Relaxed structures from a DFT study of Co on Zn's site at the I1 stacking fault on (0001) in ZnO (P63mc)

They can include metastable forms and reference structures, such as a clean host or a free molecule. Learned potentials proposed many of the starting structures, and made any amorphous part.

A guest at one site (CoO108Zn107, net moment 3 μB), relaxed in r2SCAN:
216
Lattice="9.7068 -5.6042 0 0 11.2085 0 -1.6178 0.934 23.4646" pbc="T T T"
O 4.853 -2.802 1.971
O 8.089 -2.802 1.971
O 0 0 1.971
O 3.235 0 1.97
O 6.471 0 1.971
O 1.617 2.802 1.97
O 4.853 2.802 1.97
O 8.089 2.802 1.971
O 0 5.604 1.971
O 3.235 5.604 1.971
O 6.471 5.604 1.971
O 1.617 8.406 1.971
Zn 6.471 -3.737 2.6
Zn 1.618 -0.934 2.6
Zn 4.853 -0.934 2.6
Zn 8.089 -0.934 2.6
Zn 0 1.868 2.6
Zn 3.235 1.868 2.599
Zn 6.471 1.868 2.6
Zn 1.617 4.67 2.6
Zn 4.853 4.67 2.6
Zn 8.089 4.67 2.6
Zn 0 7.472 2.6
Zn 3.235 7.472 2.6
O 6.471 -3.736 4.577
O 1.618 -0.934 4.577
O 4.853 -0.934 4.577
O 8.089 -0.934 4.577
O 0 1.868 4.577
O 3.235 1.868 4.577
O 6.471 1.868 4.577
O 1.618 4.67 4.577
O 4.853 4.67 4.577
O 8.089 4.67 4.577
O 0 7.472 4.577
O 3.235 7.472 4.577
Zn 4.853 -2.802 5.206
Zn 8.089 -2.802 5.206
Zn 0 0 5.206
Zn 3.235 0 5.206
Zn 6.471 0 5.206
Zn 1.618 2.802 5.206
Zn 4.853 2.802 5.206
Zn 8.089 2.802 5.206
Zn 0 5.604 5.206
Zn 3.235 5.604 5.206
Zn 6.471 5.604 5.206
Zn 1.618 8.406 5.206
O 4.853 -2.802 7.184
O 8.089 -2.802 7.184
O 0 0 7.184
O 3.235 0 7.184
O 6.471 0 7.184
O 1.618 2.802 7.184
O 4.853 2.802 7.183
O 8.089 2.802 7.184
O 0 5.604 7.184
O 3.235 5.604 7.184
O 6.471 5.604 7.184
O 1.618 8.406 7.184
Zn 6.471 -3.736 7.812
Zn 1.618 -0.934 7.812
Zn 4.853 -0.934 7.812
Zn 8.089 -0.934 7.812
Zn 0 1.868 7.813
Zn 3.235 1.868 7.813
Zn 6.471 1.868 7.812
Zn 1.618 4.67 7.813
Zn 4.853 4.67 7.812
Zn 8.089 4.67 7.812
Zn 0 7.472 7.812
Zn 3.235 7.472 7.812
O 6.471 -3.736 9.79
O 1.618 -0.934 9.79
O 4.853 -0.934 9.79
O 8.089 -0.934 9.79
O 0 1.868 9.79
O 3.235 1.868 9.79
O 6.471 1.868 9.79
O 1.618 4.67 9.79
O 4.853 4.67 9.79
O 8.089 4.67 9.79
O 0 7.472 9.79
O 3.236 7.472 9.79
Zn 4.853 -2.802 10.42
Zn 8.089 -2.802 10.42
Zn 0 0 10.42
Zn 3.235 0 10.42
Zn 6.471 0 10.42
Zn 1.618 2.802 10.42
Zn 4.853 2.802 10.42
Zn 8.089 2.802 10.42
Zn 0 5.604 10.42
Zn 3.236 5.604 10.42
Zn 6.471 5.604 10.42
Zn 1.618 8.406 10.42
O 4.853 -2.802 12.403
O 8.089 -2.802 12.403
O 0 0 12.403
O 3.235 0 12.403
O 6.471 0 12.403
O 1.618 2.802 12.403
O 4.853 2.802 12.403
O 8.089 2.802 12.403
O 0 5.604 12.403
O 3.235 5.604 12.403
O 6.471 5.604 12.403
O 1.618 8.406 12.403
Zn 8.089 -4.67 13.032
Zn 3.235 -1.868 13.032
Zn 6.471 -1.868 13.032
Zn 1.618 0.934 13.033
Zn 4.853 0.934 13.032
Zn 8.089 0.934 13.032
Zn 0 3.736 13.033
Zn 3.235 3.736 13.033
Zn 6.471 3.736 13.032
Zn 1.618 6.538 13.032
Zn 4.853 6.538 13.032
Zn 0 9.34 13.032
O 8.088 -4.671 15.01
O 3.235 -1.869 15.01
O 6.471 -1.868 15.01
O 1.617 0.934 15.011
O 4.853 0.934 15.01
O 8.088 0.934 15.01
O 0 3.736 15.011
O 3.235 3.736 15.011
O 6.471 3.736 15.01
O 1.617 6.538 15.01
O 4.853 6.538 15.01
O 0 9.34 15.01
Zn 4.853 -2.802 15.639
Zn 8.088 -2.803 15.638
Zn -0.001 -0.001 15.638
Zn 3.235 0 15.638
Zn 6.471 0 15.639
Zn 1.617 2.802 15.64
Zn 4.853 2.802 15.638
Zn 8.089 2.802 15.639
Zn 0 5.604 15.638
Zn 3.235 5.604 15.638
Zn 6.471 5.604 15.639
Zn 1.617 8.406 15.639
O 4.853 -2.803 17.616
O 8.088 -2.803 17.616
O -0.001 -0.001 17.616
O 3.236 -0.001 17.616
O 6.471 -0.001 17.617
O 1.617 2.802 17.619
O 4.853 2.801 17.616
O 8.089 2.802 17.616
O 0 5.604 17.616
O 3.235 5.604 17.616
O 6.471 5.604 17.617
O 1.617 8.406 17.617
Zn 8.089 -4.671 18.245
Zn 3.235 -1.868 18.245
Zn 6.471 -1.869 18.245
Zn 1.617 0.932 18.245
Zn 4.853 0.934 18.245
Zn 8.089 0.934 18.245
Zn -0.002 3.737 18.245
Zn 3.236 3.736 18.245
Zn 6.471 3.736 18.245
Zn 1.618 6.538 18.245
Zn 4.853 6.538 18.245
Zn -0.001 9.34 18.245
O 8.088 -4.671 20.223
O 3.235 -1.869 20.223
O 6.47 -1.869 20.223
O 1.617 0.928 20.221
O 4.853 0.933 20.223
O 8.089 0.934 20.223
O -0.005 3.738 20.221
O 3.239 3.738 20.221
O 6.471 3.735 20.223
O 1.617 6.538 20.223
O 4.853 6.538 20.223
O -0.001 9.34 20.223
Co 1.617 2.801 20.845
Zn 4.853 -2.803 20.852
Zn 8.088 -2.803 20.852
Zn 3.236 -0.001 20.852
Zn 6.471 -0.001 20.852
Zn 4.853 2.802 20.852
Zn 8.088 2.802 20.852
Zn -0.001 5.604 20.852
Zn 3.235 5.604 20.852
Zn 6.47 5.604 20.852
Zn 1.617 8.406 20.852
Zn -0.001 11.208 20.852
O 4.853 -2.803 22.83
O 8.088 -2.803 22.829
O 0 -0.001 22.829
O 3.235 0 22.829
O 6.471 0 22.829
O 1.617 2.802 22.829
O 4.853 2.802 22.829
O 8.089 2.802 22.829
O 0 5.604 22.829
O 3.235 5.604 22.829
O 6.471 5.604 22.829
O 1.618 8.406 22.829
Zn 3.235 -1.869 23.458
Zn 6.471 -1.868 23.458
Zn -1.618 0.934 23.458
Zn 1.618 0.935 23.457
Zn 4.853 0.934 23.458
Zn 0.001 3.735 23.456
Zn 3.234 3.735 23.457
Zn 6.471 3.736 23.458
Zn -1.618 6.538 23.458
Zn 1.618 6.538 23.458
Zn 4.853 6.538 23.458
Zn 0 9.34 23.458

A guest at one site (CoO108Zn107, net moment 3 μB), relaxed in r2SCAN:
216
Lattice="9.7068 -5.6042 0 0 11.2085 0 -1.6178 0.934 23.4646" pbc="T T T"
O 4.853 -2.802 1.971
O 8.089 -2.803 1.971
O 0 0 1.972
O 3.235 0 1.972
O 6.471 0 1.971
O 1.617 2.802 1.971
O 4.853 2.802 1.971
O 8.089 2.802 1.971
O 0 5.604 1.971
O 3.235 5.604 1.971
O 6.471 5.604 1.971
O 1.617 8.406 1.971
Zn 6.471 -3.737 2.6
Zn 1.617 -0.935 2.6
Zn 4.853 -0.934 2.6
Zn 8.089 -0.934 2.6
Zn 0 1.868 2.6
Zn 3.235 1.868 2.6
Zn 6.471 1.868 2.6
Zn 1.617 4.67 2.6
Zn 4.853 4.67 2.6
Zn 8.088 4.67 2.6
Zn 0 7.472 2.6
Zn 3.235 7.472 2.6
O 6.471 -3.737 4.578
O 1.617 -0.935 4.577
O 4.853 -0.934 4.578
O 8.089 -0.934 4.577
O 0 1.868 4.578
O 3.235 1.868 4.578
O 6.471 1.868 4.578
O 1.618 4.67 4.578
O 4.853 4.67 4.578
O 8.089 4.67 4.578
O 0 7.472 4.578
O 3.235 7.472 4.578
Zn 4.853 -2.802 5.207
Zn 8.088 -2.802 5.206
Zn 0 -0.001 5.206
Zn 3.235 0 5.206
Zn 6.471 0 5.207
Zn 1.617 2.802 5.207
Zn 4.853 2.802 5.206
Zn 8.089 2.802 5.207
Zn 0 5.604 5.206
Zn 3.235 5.604 5.206
Zn 6.471 5.604 5.207
Zn 1.617 8.406 5.207
O 4.853 -2.803 7.184
O 8.088 -2.802 7.184
O 0 -0.001 7.184
O 3.235 -0.001 7.184
O 6.471 0 7.184
O 1.617 2.802 7.186
O 4.853 2.802 7.184
O 8.088 2.802 7.184
O -0.001 5.604 7.184
O 3.235 5.604 7.184
O 6.471 5.604 7.184
O 1.617 8.406 7.184
Zn 6.471 -3.736 7.813
Zn 1.617 -0.935 7.813
Zn 4.853 -0.935 7.813
Zn 8.088 -0.934 7.813
Zn -0.001 1.867 7.813
Zn 3.236 1.867 7.814
Zn 6.471 1.868 7.813
Zn 1.617 4.671 7.814
Zn 4.853 4.67 7.813
Zn 8.089 4.67 7.813
Zn -0.001 7.472 7.813
Zn 3.235 7.472 7.813
O 6.471 -3.736 9.79
O 1.617 -0.935 9.79
O 4.853 -0.935 9.79
O 8.088 -0.934 9.79
O -0.004 1.866 9.789
O 3.238 1.866 9.789
O 6.471 1.868 9.79
O 1.617 4.673 9.789
O 4.853 4.67 9.791
O 8.089 4.669 9.79
O -0.001 7.472 9.79
O 3.236 7.472 9.79
Zn 4.853 -2.803 10.421
Zn 8.089 -2.803 10.421
Zn 0 -0.001 10.421
Zn 3.235 0 10.421
Zn 6.47 0 10.421
Co 1.617 2.801 10.419
Zn 4.853 2.802 10.421
Zn 8.089 2.802 10.421
Zn 0 5.604 10.421
Zn 3.235 5.604 10.421
Zn 6.471 5.604 10.421
Zn 1.617 8.405 10.421
O 4.853 -2.803 12.404
O 8.088 -2.802 12.403
O 0 -0.001 12.403
O 3.235 -0.001 12.403
O 6.47 0 12.403
O 1.617 2.801 12.403
O 4.853 2.802 12.403
O 8.088 2.802 12.404
O -0.001 5.604 12.403
O 3.235 5.604 12.403
O 6.471 5.604 12.403
O 1.617 8.406 12.403
Zn 8.089 -4.67 13.033
Zn 3.235 -1.869 13.033
Zn 6.471 -1.868 13.033
Zn 1.617 0.934 13.032
Zn 4.853 0.934 13.033
Zn 8.088 0.934 13.033
Zn 0 3.735 13.032
Zn 3.234 3.735 13.031
Zn 6.471 3.736 13.033
Zn 1.617 6.538 13.033
Zn 4.853 6.538 13.033
Zn 0 9.34 13.033
O 8.089 -4.671 15.01
O 3.235 -1.869 15.011
O 6.471 -1.869 15.011
O 1.617 0.933 15.01
O 4.853 0.934 15.01
O 8.088 0.934 15.011
O -0.001 3.736 15.01
O 3.235 3.736 15.009
O 6.471 3.736 15.011
O 1.617 6.538 15.01
O 4.853 6.538 15.011
O -0.001 9.34 15.011
Zn 4.853 -2.803 15.64
Zn 8.089 -2.802 15.639
Zn 0 0 15.639
Zn 3.235 0 15.639
Zn 6.471 0 15.64
Zn 1.617 2.802 15.639
Zn 4.853 2.802 15.639
Zn 8.088 2.802 15.64
Zn -0.001 5.604 15.639
Zn 3.235 5.603 15.639
Zn 6.471 5.604 15.639
Zn 1.617 8.406 15.64
O 4.853 -2.802 17.617
O 8.089 -2.802 17.617
O 0 0 17.617
O 3.235 0 17.617
O 6.471 0 17.617
O 1.617 2.802 17.616
O 4.853 2.802 17.617
O 8.089 2.802 17.617
O 0 5.604 17.617
O 3.235 5.604 17.617
O 6.471 5.604 17.617
O 1.617 8.406 17.617
Zn 8.089 -4.67 18.246
Zn 3.235 -1.868 18.246
Zn 6.471 -1.868 18.246
Zn 1.617 0.934 18.246
Zn 4.853 0.934 18.246
Zn 8.089 0.934 18.246
Zn 0 3.736 18.245
Zn 3.235 3.736 18.245
Zn 6.471 3.736 18.246
Zn 1.617 6.538 18.246
Zn 4.853 6.538 18.246
Zn 0 9.34 18.246
O 8.089 -4.671 20.223
O 3.235 -1.868 20.223
O 6.471 -1.868 20.223
O 1.617 0.934 20.223
O 4.853 0.934 20.223
O 8.089 0.934 20.223
O 0 3.736 20.223
O 3.235 3.736 20.223
O 6.471 3.736 20.223
O 1.617 6.538 20.223
O 4.853 6.538 20.223
O 0 9.34 20.223
Zn 4.853 -2.803 20.852
Zn 8.089 -2.802 20.852
Zn 0 0 20.852
Zn 3.235 0 20.852
Zn 6.471 0 20.852
Zn 1.617 2.802 20.852
Zn 4.853 2.802 20.852
Zn 8.089 2.802 20.852
Zn 0 5.604 20.852
Zn 3.235 5.604 20.852
Zn 6.471 5.604 20.852
Zn 1.617 8.406 20.852
O 4.853 -2.802 22.83
O 8.089 -2.802 22.83
O 0 0 22.83
O 3.235 0 22.83
O 6.471 0 22.83
O 1.617 2.802 22.83
O 4.853 2.802 22.83
O 8.089 2.802 22.83
O 0 5.604 22.83
O 3.235 5.604 22.83
O 6.471 5.604 22.83
O 1.617 8.406 22.83
Zn 3.235 -1.868 23.458
Zn 6.471 -1.868 23.458
Zn -1.618 0.934 23.458
Zn 1.617 0.934 23.458
Zn 4.853 0.934 23.458
Zn 0 3.736 23.458
Zn 3.235 3.736 23.458
Zn 6.471 3.736 23.458
Zn -1.618 6.538 23.458
Zn 1.617 6.538 23.458
Zn 4.853 6.538 23.458
Zn 0 9.34 23.458

A guest at one site (CoO108Zn107, net moment 3 μB), relaxed in r2SCAN:
216
Lattice="9.7068 -5.6042 0 0 11.2085 0 -1.6178 0.934 23.4646" pbc="T T T"
O 4.853 -2.802 1.971
O 8.089 -2.802 1.971
O 0 0 1.971
O 3.236 0 1.971
O 6.471 0 1.971
O 1.618 2.802 1.971
O 4.853 2.802 1.971
O 8.089 2.802 1.971
O 0 5.604 1.971
O 3.236 5.604 1.971
O 6.471 5.604 1.971
O 1.618 8.406 1.971
Zn 6.471 -3.736 2.6
Zn 1.618 -0.934 2.6
Zn 4.854 -0.934 2.6
Zn 8.089 -0.934 2.6
Zn 0 1.868 2.6
Zn 3.236 1.868 2.6
Zn 6.471 1.868 2.6
Zn 1.618 4.67 2.6
Zn 4.853 4.67 2.6
Zn 8.089 4.67 2.6
Zn 0 7.472 2.6
Zn 3.236 7.472 2.6
O 6.471 -3.736 4.577
O 1.618 -0.934 4.577
O 4.854 -0.934 4.577
O 8.089 -0.934 4.577
O 0 1.868 4.577
O 3.236 1.868 4.577
O 6.471 1.868 4.577
O 1.618 4.67 4.577
O 4.854 4.67 4.577
O 8.089 4.67 4.577
O 0 7.472 4.577
O 3.236 7.472 4.577
Zn 4.854 -2.802 5.206
Zn 8.089 -2.802 5.206
Zn 0 0 5.206
Zn 3.236 0 5.206
Zn 6.472 0 5.206
Zn 1.618 2.802 5.206
Zn 4.854 2.802 5.206
Zn 8.089 2.802 5.206
Zn 0 5.604 5.206
Zn 3.236 5.604 5.206
Zn 6.471 5.604 5.206
Zn 1.618 8.406 5.206
O 4.854 -2.802 7.184
O 8.089 -2.802 7.184
O 0 0 7.184
O 3.236 0 7.184
O 6.471 0 7.184
O 1.618 2.802 7.183
O 4.854 2.802 7.184
O 8.089 2.802 7.184
O 0 5.604 7.184
O 3.236 5.604 7.184
O 6.471 5.604 7.184
O 1.618 8.406 7.184
Zn 6.471 -3.736 7.813
Zn 1.618 -0.934 7.812
Zn 4.854 -0.934 7.812
Zn 8.089 -0.934 7.813
Zn 0 1.868 7.812
Zn 3.236 1.868 7.812
Zn 6.471 1.868 7.813
Zn 1.618 4.67 7.812
Zn 4.854 4.67 7.813
Zn 8.089 4.67 7.812
Zn 0 7.472 7.813
Zn 3.236 7.472 7.813
O 6.472 -3.736 9.79
O 1.618 -0.934 9.79
O 4.853 -0.934 9.79
O 8.089 -0.934 9.79
O 0 1.868 9.79
O 3.236 1.868 9.79
O 6.472 1.868 9.79
O 1.618 4.67 9.79
O 4.854 4.67 9.79
O 8.09 4.67 9.79
O 0 7.472 9.79
O 3.236 7.472 9.79
Zn 4.854 -2.802 10.42
Zn 8.09 -2.802 10.42
Zn 0.001 0 10.421
Zn 3.235 0 10.42
Zn 6.471 0 10.42
Zn 1.618 2.802 10.42
Zn 4.854 2.802 10.42
Zn 8.09 2.802 10.42
Zn 0 5.604 10.42
Zn 3.236 5.604 10.42
Zn 6.472 5.604 10.42
Zn 1.618 8.407 10.42
O 4.853 -2.802 12.403
O 8.089 -2.802 12.403
O 3.237 -0.001 12.402
O 6.471 0 12.403
O 1.618 2.804 12.402
O 4.853 2.802 12.403
O 8.089 2.802 12.403
O 0 5.604 12.403
O 3.236 5.604 12.403
O 6.471 5.604 12.403
O 1.618 8.406 12.403
O -0.002 11.207 12.402
Zn 8.089 -4.67 13.032
Zn 3.236 -1.868 13.032
Zn 6.471 -1.868 13.033
Co 1.618 0.934 13.03
Zn 4.853 0.934 13.032
Zn 8.089 0.934 13.033
Zn 0 3.736 13.032
Zn 3.235 3.736 13.032
Zn 6.472 3.736 13.033
Zn 1.618 6.538 13.033
Zn 4.853 6.538 13.033
Zn 0 9.34 13.032
O 8.089 -4.67 15.01
O 3.236 -1.868 15.01
O 6.471 -1.868 15.01
O 1.618 0.934 15.013
O 4.854 0.934 15.01
O 8.089 0.934 15.01
O 0 3.736 15.01
O 3.236 3.736 15.01
O 6.471 3.736 15.01
O 1.618 6.538 15.01
O 4.854 6.538 15.01
O 0 9.34 15.01
Zn 4.854 -2.803 15.639
Zn 8.089 -2.802 15.639
Zn 0 0 15.638
Zn 3.235 0 15.638
Zn 6.471 0 15.639
Zn 1.618 2.801 15.638
Zn 4.854 2.802 15.639
Zn 8.089 2.802 15.639
Zn 0 5.604 15.639
Zn 3.236 5.604 15.639
Zn 6.471 5.604 15.639
Zn 1.618 8.406 15.639
O 4.854 -2.802 17.616
O 8.089 -2.802 17.616
O 0 0 17.616
O 3.236 0 17.616
O 6.471 0 17.616
O 1.618 2.802 17.616
O 4.854 2.802 17.616
O 8.089 2.802 17.616
O 0 5.604 17.616
O 3.236 5.604 17.616
O 6.471 5.604 17.616
O 1.618 8.406 17.616
Zn 8.089 -4.67 18.245
Zn 3.236 -1.868 18.245
Zn 6.471 -1.868 18.245
Zn 1.618 0.934 18.245
Zn 4.853 0.934 18.245
Zn 8.089 0.934 18.245
Zn 0 3.736 18.245
Zn 3.236 3.736 18.245
Zn 6.471 3.736 18.245
Zn 1.618 6.538 18.245
Zn 4.854 6.538 18.245
Zn 0 9.34 18.245
O 8.089 -4.67 20.223
O 3.236 -1.868 20.223
O 6.471 -1.868 20.223
O 1.618 0.934 20.222
O 4.853 0.934 20.223
O 8.089 0.934 20.223
O 0 3.736 20.223
O 3.236 3.736 20.223
O 6.471 3.736 20.223
O 1.618 6.538 20.223
O 4.853 6.538 20.223
O 0 9.34 20.223
Zn 4.853 -2.802 20.852
Zn 8.089 -2.802 20.852
Zn 0 0 20.851
Zn 3.236 0 20.851
Zn 6.471 0 20.852
Zn 1.618 2.802 20.851
Zn 4.853 2.802 20.852
Zn 8.089 2.802 20.852
Zn 0 5.604 20.851
Zn 3.236 5.604 20.851
Zn 6.471 5.604 20.852
Zn 1.618 8.406 20.852
O 4.854 -2.802 22.829
O 8.089 -2.802 22.829
O 0 0 22.829
O 3.236 0 22.829
O 6.471 0 22.829
O 1.618 2.802 22.829
O 4.854 2.802 22.829
O 8.089 2.802 22.829
O 0 5.604 22.829
O 3.236 5.604 22.829
O 6.471 5.604 22.829
O 1.618 8.406 22.829
Zn 3.236 -1.868 23.458
Zn 6.471 -1.868 23.458
Zn -1.618 0.934 23.458
Zn 1.618 0.934 23.458
Zn 4.854 0.934 23.458
Zn 0 3.736 23.458
Zn 3.236 3.736 23.458
Zn 6.471 3.736 23.458
Zn -1.618 6.538 23.458
Zn 1.618 6.538 23.458
Zn 4.854 6.538 23.458
Zn 0 9.34 23.458

A guest at one site (CoO108Zn107, net moment 3 μB), relaxed in r2SCAN:
216
Lattice="9.7068 -5.6042 0 0 11.2085 0 -1.6178 0.934 23.4646" pbc="T T T"
O 4.853 -2.802 1.971
O 8.089 -2.802 1.97
O 0 0 1.97
O 3.236 0 1.971
O 6.471 0 1.97
O 1.618 2.802 1.971
O 4.853 2.802 1.971
O 8.089 2.802 1.97
O 0 5.604 1.97
O 3.236 5.604 1.97
O 6.471 5.604 1.97
O 1.618 8.406 1.97
Zn 6.471 -3.736 2.599
Zn 1.618 -0.934 2.599
Zn 4.854 -0.934 2.599
Zn 8.089 -0.934 2.599
Zn 0 1.868 2.599
Zn 3.236 1.868 2.601
Zn 6.471 1.868 2.599
Zn 1.618 4.67 2.599
Zn 4.853 4.67 2.599
Zn 8.089 4.67 2.6
Zn 0 7.472 2.599
Zn 3.236 7.472 2.599
O 6.471 -3.736 4.577
O 1.617 -0.934 4.577
O 4.854 -0.934 4.577
O 8.089 -0.934 4.577
O 0 1.868 4.576
O 3.236 1.868 4.579
O 6.472 1.868 4.576
O 1.618 4.671 4.576
O 4.853 4.67 4.576
O 8.089 4.67 4.577
O 0 7.472 4.577
O 3.236 7.472 4.577
Zn 4.854 -2.802 5.206
Zn 8.089 -2.802 5.206
Zn 0 0 5.206
Zn 3.236 -0.002 5.206
Zn 6.471 0 5.206
Zn 1.616 2.803 5.206
Zn 4.855 2.803 5.206
Zn 8.089 2.802 5.206
Zn 0 5.604 5.206
Zn 3.236 5.604 5.206
Zn 6.471 5.604 5.206
Zn 1.618 8.406 5.206
O 4.853 -2.802 7.183
O 8.089 -2.802 7.183
O 0 0 7.184
O 3.235 -0.004 7.182
O 6.471 0 7.184
O 1.613 2.804 7.182
O 4.857 2.804 7.182
O 8.089 2.802 7.183
O 0 5.604 7.183
O 3.236 5.604 7.183
O 6.471 5.605 7.183
O 1.618 8.406 7.183
Zn 6.471 -3.736 7.813
Zn 1.617 -0.935 7.813
Zn 4.854 -0.934 7.813
Zn 8.089 -0.934 7.812
Zn -0.001 1.868 7.813
Co 3.235 1.868 7.806
Zn 6.472 1.868 7.813
Zn 1.618 4.67 7.813
Zn 4.853 4.67 7.813
Zn 8.088 4.67 7.812
Zn 0 7.472 7.813
Zn 3.236 7.472 7.813
O 6.471 -3.736 9.79
O 1.618 -0.934 9.79
O 4.854 -0.934 9.79
O 8.089 -0.934 9.79
O 0 1.868 9.79
O 3.236 1.868 9.79
O 6.471 1.868 9.79
O 1.618 4.67 9.79
O 4.854 4.67 9.79
O 8.089 4.67 9.79
O 0 7.472 9.79
O 3.236 7.472 9.79
Zn 4.853 -2.802 10.42
Zn 8.089 -2.802 10.42
Zn 0 0 10.42
Zn 3.236 0.001 10.419
Zn 6.471 0 10.42
Zn 1.619 2.801 10.419
Zn 4.852 2.801 10.419
Zn 8.089 2.802 10.42
Zn 0 5.604 10.42
Zn 3.236 5.604 10.42
Zn 6.471 5.604 10.42
Zn 1.618 8.406 10.42
O 4.853 -2.802 12.403
O 8.089 -2.802 12.403
O 0 0 12.403
O 3.236 0 12.402
O 6.471 0 12.403
O 1.618 2.802 12.402
O 4.854 2.802 12.402
O 8.089 2.802 12.403
O 0 5.604 12.403
O 3.236 5.604 12.403
O 6.471 5.604 12.403
O 1.618 8.406 12.403
Zn 8.089 -4.67 13.033
Zn 3.236 -1.868 13.032
Zn 6.471 -1.868 13.033
Zn 1.618 0.934 13.032
Zn 4.853 0.934 13.032
Zn 8.089 0.934 13.033
Zn 0 3.736 13.032
Zn 3.236 3.736 13.032
Zn 6.471 3.736 13.032
Zn 1.618 6.538 13.033
Zn 4.853 6.538 13.033
Zn 0 9.34 13.033
O 8.089 -4.67 15.01
O 3.236 -1.868 15.01
O 6.471 -1.868 15.01
O 1.618 0.934 15.01
O 4.853 0.934 15.01
O 8.089 0.934 15.01
O 0 3.736 15.01
O 3.236 3.736 15.01
O 6.471 3.736 15.01
O 1.618 6.538 15.01
O 4.853 6.538 15.01
O 0 9.34 15.01
Zn 4.853 -2.802 15.639
Zn 8.089 -2.802 15.639
Zn 0 0 15.639
Zn 3.236 0 15.639
Zn 6.471 0 15.639
Zn 1.618 2.802 15.638
Zn 4.853 2.802 15.639
Zn 8.089 2.802 15.639
Zn 0 5.604 15.639
Zn 3.236 5.604 15.639
Zn 6.471 5.604 15.639
Zn 1.618 8.406 15.639
O 4.854 -2.802 17.616
O 8.089 -2.802 17.616
O 0 0 17.616
O 3.236 0 17.616
O 6.471 0 17.616
O 1.618 2.802 17.616
O 4.853 2.802 17.616
O 8.089 2.802 17.616
O 0 5.604 17.616
O 3.236 5.604 17.616
O 6.471 5.604 17.616
O 1.618 8.406 17.616
Zn 8.089 -4.67 18.245
Zn 3.236 -1.868 18.245
Zn 6.471 -1.868 18.245
Zn 1.618 0.934 18.245
Zn 4.853 0.934 18.245
Zn 8.089 0.934 18.245
Zn 0 3.736 18.245
Zn 3.236 3.736 18.245
Zn 6.471 3.736 18.245
Zn 1.618 6.538 18.245
Zn 4.854 6.538 18.245
Zn 0 9.341 18.245
O 8.089 -4.67 20.223
O 3.236 -1.868 20.223
O 6.471 -1.868 20.223
O 1.618 0.934 20.223
O 4.853 0.934 20.223
O 8.089 0.934 20.223
O 0 3.736 20.223
O 3.236 3.736 20.223
O 6.471 3.736 20.223
O 1.618 6.538 20.223
O 4.853 6.538 20.223
O 0 9.34 20.223
Zn 4.853 -2.802 20.851
Zn 8.089 -2.802 20.851
Zn 0 0 20.851
Zn 3.236 0 20.851
Zn 6.471 0 20.851
Zn 1.618 2.802 20.851
Zn 4.853 2.802 20.851
Zn 8.089 2.802 20.851
Zn 0 5.604 20.851
Zn 3.236 5.604 20.851
Zn 6.471 5.604 20.851
Zn 1.618 8.406 20.851
O 4.853 -2.802 22.829
O 8.089 -2.802 22.829
O 0 0 22.829
O 3.236 0 22.829
O 6.471 0 22.829
O 1.618 2.802 22.829
O 4.853 2.802 22.829
O 8.089 2.802 22.829
O 0 5.604 22.829
O 3.236 5.604 22.829
O 6.471 5.604 22.829
O 1.618 8.407 22.829
Zn 3.236 -1.868 23.458
Zn 6.471 -1.868 23.457
Zn -1.618 0.934 23.457
Zn 1.618 0.934 23.458
Zn 4.854 0.934 23.457
Zn 0 3.736 23.458
Zn 3.236 3.736 23.458
Zn 6.471 3.736 23.457
Zn -1.618 6.538 23.457
Zn 1.618 6.538 23.457
Zn 4.854 6.538 23.457
Zn 0 9.34 23.457
